Relaxed surfaces of RbN5Hf4 (P63mc)

Miller indices refer to the conventional cell with roughly a = 3.2 Å, c = 29.3 Å. A slab's termination, or an adsorbate's site, needn't be the most stable one. Unless it was free, the lattice is the bulk crystal's, which may come from another functional.

A (0001) slab (16 Hf, 20 N and 4 Rb atoms), relaxed in r2SCAN with the first 30 atoms held:
40
Lattice="3.2332 0 0 0 5.6001 0 0 0 45.2109" pbc="T T F"
N 1.617 0.933 12.593
N 0 3.733 12.593
Hf 0 1.867 13.968
Hf 1.617 4.667 13.968
N 1.617 0.933 15.36
N 0 3.733 15.36
Hf 0 0 16.5
Hf 1.617 2.8 16.5
N 0 1.867 17.856
N 1.617 4.667 17.856
Hf 1.617 0.933 19.298
Hf 0 3.733 19.298
N 0 0 20.255
N 1.617 2.8 20.255
Rb 0 1.867 22.605
Rb 1.617 4.667 22.605
N 1.617 0.933 24.854
N 0 3.733 24.854
Hf 0 0 25.849
Hf 1.617 2.8 25.849
N 0 1.867 27.249
N 1.617 4.667 27.249
Hf 1.617 0.933 28.624
Hf 0 3.733 28.624
N 0 1.867 30.016
N 1.617 4.667 30.016
Hf 0 0 31.155
Hf 1.617 2.8 31.155
N 1.617 0.933 32.511
N 0 3.733 32.511
Rb 1.617 0.859 8.044
N 0 1.844 10.186
N 1.617 4.689 10.231
Hf 1.617 2.812 11.097
Hf 0 5.59 11.179
Hf 0 1.856 34.029
Hf 1.617 4.675 33.956
N 1.617 2.821 34.923
N 0 5.579 34.881
Rb 0 3.804 37.135

A (10-12) slab (32 Hf, 40 N and 8 Rb atoms), relaxed in r2SCAN with the first 44 atoms held:
80
Lattice="3.2332 0 0 0 29.8411 0 0 0 30.5682" pbc="T T F"
N 0 8.33 12.347
Rb 0 28.091 12.321
Hf 1.617 24.667 12.617
N 1.617 15.379 12.743
Hf 1.617 6.823 13.009
Hf 0 21.743 13.009
N 0 2.811 13.193
Rb 0 12.995 13.238
Hf 1.617 19.082 13.451
N 1.617 0.283 13.66
N 0 5.529 13.712
N 1.617 10.512 13.714
N 0 25.433 13.714
N 0 17.556 14.109
N 1.617 22.9 14.18
Hf 1.617 3.986 14.367
Hf 0 9.396 14.451
N 0 20.274 14.629
Hf 0 1.086 14.763
Hf 1.617 16.006 14.763
N 1.617 7.805 15.097
Rb 1.617 27.566 15.071
Hf 0 24.142 15.367
N 0 14.854 15.493
Hf 0 6.297 15.759
Hf 1.617 21.218 15.759
N 1.617 2.285 15.943
Rb 1.617 12.47 15.988
Hf 0 18.556 16.201
N 0 29.599 16.41
N 1.617 5.003 16.462
N 0 9.987 16.464
N 1.617 24.907 16.464
N 1.617 17.031 16.86
N 0 22.375 16.93
Hf 0 3.461 17.118
Hf 1.617 8.871 17.201
N 1.617 19.749 17.379
Hf 1.617 0.56 17.514
Hf 0 15.481 17.514
N 0 7.279 17.847
Rb 0 27.04 17.822
Hf 1.617 23.616 18.118
N 1.617 14.328 18.244
Hf 1.617 20.151 8.246
N 0 18.678 8.643
N 0 21.41 9.15
Hf 1.617 17.23 9.437
Rb 1.617 13.232 9.819
N 0 16.001 9.924
Hf 1.617 22.307 10.392
Hf 0 19.642 10.76
N 0 11.059 11.018
N 0 0.804 11.071
N 1.617 18.063 11.361
N 0 23.443 11.504
Hf 1.617 10.019 11.693
N 1.617 20.806 11.874
Hf 1.617 1.524 11.968
Hf 0 16.441 12.024
Hf 0 20.834 18.408
Hf 1.617 5.775 18.461
N 0 1.748 18.694
N 0 4.472 19.197
N 0 24.358 19.223
N 1.617 9.372 19.268
N 1.617 29.132 19.276
Rb 0 12.332 19.432
N 1.617 21.735 19.487
Hf 1.617 2.983 19.828
Hf 0 8.177 19.792
Hf 0 0.273 20.194
N 1.617 6.749 20.576
Hf 0 22.996 20.863
Hf 0 5.289 21.133
Rb 1.617 26.136 21.324
N 1.617 1.304 21.451
N 1.617 23.604 21.833
N 1.617 4.019 21.979
Hf 0 2.523 22.372

A (10-13) slab (32 Hf, 40 N and 8 Rb atoms), relaxed in r2SCAN with the first 33 atoms held:
80
Lattice="3.2332 0 0 1.6166 30.4908 0 0 0 28.9098" pbc="T T F"
N 1.617 14.451 12.295
N 3.233 4.554 12.371
Rb 3.233 12.033 12.573
N 1.617 9.517 12.822
Hf 1.617 2.958 12.885
Hf 3.233 0.034 13.018
Hf 1.617 23.713 13.007
Rb 3.233 27.15 13.021
Hf 3.233 20.766 13.133
Hf 1.617 18.075 13.333
Hf 3.233 8.339 13.456
N 3.233 16.496 13.852
N 1.617 6.695 13.956
N 3.233 24.376 14.168
N 1.617 1.122 14.3
Hf 1.617 14.894 14.363
N 1.617 21.812 14.404
Hf 3.233 5.135 14.479
N 1.617 29.054 14.538
N 3.233 19.156 14.614
N 3.233 13.68 14.986
N 1.617 3.782 15.063
Rb 1.617 11.261 15.264
N 3.233 8.745 15.514
Hf 3.233 2.187 15.576
Hf 3.233 22.941 15.699
Rb 1.617 26.378 15.713
Hf 3.233 29.754 15.709
Hf 1.617 19.994 15.825
Hf 3.233 17.304 16.025
Hf 1.617 7.567 16.147
N 1.617 15.725 16.543
N 3.233 5.924 16.647
Hf 1.617 19.445 8.186
N 3.233 17.977 8.452
Rb 1.617 12.602 9.23
Hf 1.617 16.508 9.175
N 3.233 20.628 9.187
N 3.233 0.396 9.323
Rb 1.617 28.286 9.449
N 3.233 15.245 9.558
N 3.233 10.236 10.187
Hf 1.617 0.859 10.372
Hf 1.617 21.507 10.404
Hf 3.233 24.306 10.382
Hf 3.233 18.815 10.689
Hf 1.617 9.177 10.776
N 1.617 17.211 11.154
N 3.233 7.346 11.369
N 1.617 25.1 11.366
Hf 3.233 15.572 11.698
N 3.233 22.573 11.699
N 3.233 1.922 11.882
Hf 1.617 6.011 11.938
N 1.617 19.905 11.898
N 3.233 29.842 11.856
N 1.617 23.623 16.798
N 3.233 20.962 16.948
N 3.233 0.355 16.995
Hf 3.233 14.054 17.036
Hf 1.617 4.374 17.115
N 1.617 18.398 17.151
N 3.233 28.358 17.367
N 1.617 12.925 17.63
N 3.233 3.014 17.738
Hf 1.617 1.481 18.24
N 1.617 7.892 18.248
Hf 1.617 29.256 18.357
Hf 3.233 19.518 18.495
Hf 3.233 6.646 18.66
Rb 3.233 10.784 18.665
Hf 1.617 22.301 18.656
Rb 3.233 25.502 18.936
N 1.617 5.163 19.317
N 1.617 20.261 19.395
N 3.233 23.069 19.478
Hf 3.233 3.656 19.738
N 3.233 30.16 19.71
N 1.617 2.322 20.477
Hf 3.233 0.799 20.735
